Relaxed structures: F-43m TiPtGe(110) on Fd-3m Ge(110)

1 cell of TiPtGe(110) on 1 of Ge(110), with [1-10] along [1-10]; the film is strained by −4.7% and −4.7% in the plane and +4.0% along its normal. The learned potential PET-MAD placed the film on the substrate, for up to three pairs of terminations. DFT then relaxed up to 6 Å on each side of the interface, with the rest of the substrate held and the rest of the film rigid, and the same atoms of each slab alone.

The interface (33 Ge, 2 H, 11 Pt and 11 Ti atoms), relaxed in r2SCAN+rVV10:
57
Lattice="4.0008 0 0 0 5.658 0 0 0 60.48" pbc="T T F"
H 0.011 1.942 7.611
H 2.002 5.136 7.607
Ge 0.004 2.852 8.853
Ge 2.004 4.229 8.853
Ge 2.004 0.001 10.824
Ge 0.004 1.418 10.824
Ge 0.002 2.829 12.827
Ge 2.003 4.246 12.826
Ge 2 0 14.827
Ge 0 1.415 14.827
Ge 0 2.829 16.828
Ge 2 4.244 16.828
Ge 2 0 18.828
Ge 0 1.415 18.828
Ge 0 2.829 20.828
Ge 2 4.244 20.828
Ge 2 0 22.829
Ge 0 1.415 22.829
Ge 4 2.825 24.834
Ge 2 4.24 24.826
Ge 4 1.359 26.806
Ge 1.999 5.609 26.848
Ge 3.999 2.748 28.801
Ge 1.999 4.306 28.901
Ti 3.999 4.178 30.937
Ge 3.999 1.436 30.983
Pt 1.999 5.634 31.017
Ti 1.999 1.412 33.119
Pt 3.999 2.874 33.135
Ge 1.999 4.331 33.165
Pt 1.999 0.047 35.317
Ge 3.999 1.52 35.316
Ti 3.999 4.24 35.316
Ti 1.998 1.415 37.493
Pt 4 2.879 37.493
Ge 1.998 4.348 37.495
Pt 1.999 0.05 39.677
Ge 3.999 1.519 39.679
Ti 3.999 4.244 39.677
Ti 1.998 1.415 41.861
Pt 4 2.879 41.861
Ge 1.998 4.348 41.863
Pt 1.999 0.05 44.045
Ge 3.999 1.519 44.046
Ti 3.999 4.244 44.044
Ti 1.998 1.415 46.228
Pt 4 2.879 46.228
Ge 1.998 4.348 46.23
Pt 1.997 0.045 48.411
Ge 3.998 1.516 48.398
Ti 3.999 4.244 48.389
Ti 1.998 1.426 50.595
Pt 3.998 2.889 50.557
Ge 1.998 4.33 50.574
Pt 1.997 0.086 52.659
Ti 3.998 4.221 52.75
Ge 3.996 1.574 52.888

The strained slab of F-43m TiPtGe(110) alone (11 Ge, 11 Pt and 11 Ti atoms), relaxed in r2SCAN+rVV10:
33
Lattice="4.0008 0 0 0 5.658 0 0 0 35.84" pbc="T T F"
Ge 3.998 1.635 6.741
Pt 1.998 0.071 7.101
Ti 3.999 4.199 7.076
Ti 1.999 1.374 9.178
Pt 3.999 2.858 9.204
Ge 1.999 4.3 9.193
Pt 1.999 0.006 11.374
Ge 4 1.485 11.372
Ti 4 4.207 11.381
Ti 1.999 1.378 13.552
Pt 4 2.842 13.552
Ge 1.999 4.311 13.554
Pt 2 0.013 15.736
Ge 3.999 1.482 15.738
Ti 3.999 4.207 15.736
Ti 1.999 1.378 17.919
Pt 4 2.842 17.92
Ge 1.999 4.311 17.921
Pt 2 0.013 20.103
Ge 3.999 1.482 20.105
Ti 3.999 4.207 20.103
Ti 1.999 1.378 22.287
Pt 4 2.842 22.287
Ge 1.999 4.311 22.289
Ti 4 4.208 24.447
Pt 1.998 0.008 24.47
Ge 3.999 1.48 24.457
Pt 3.999 2.852 26.616
Ge 1.999 4.294 26.633
Ti 1.999 1.389 26.653
Pt 1.998 0.049 28.717
Ti 3.999 4.185 28.809
Ge 3.996 1.538 28.947
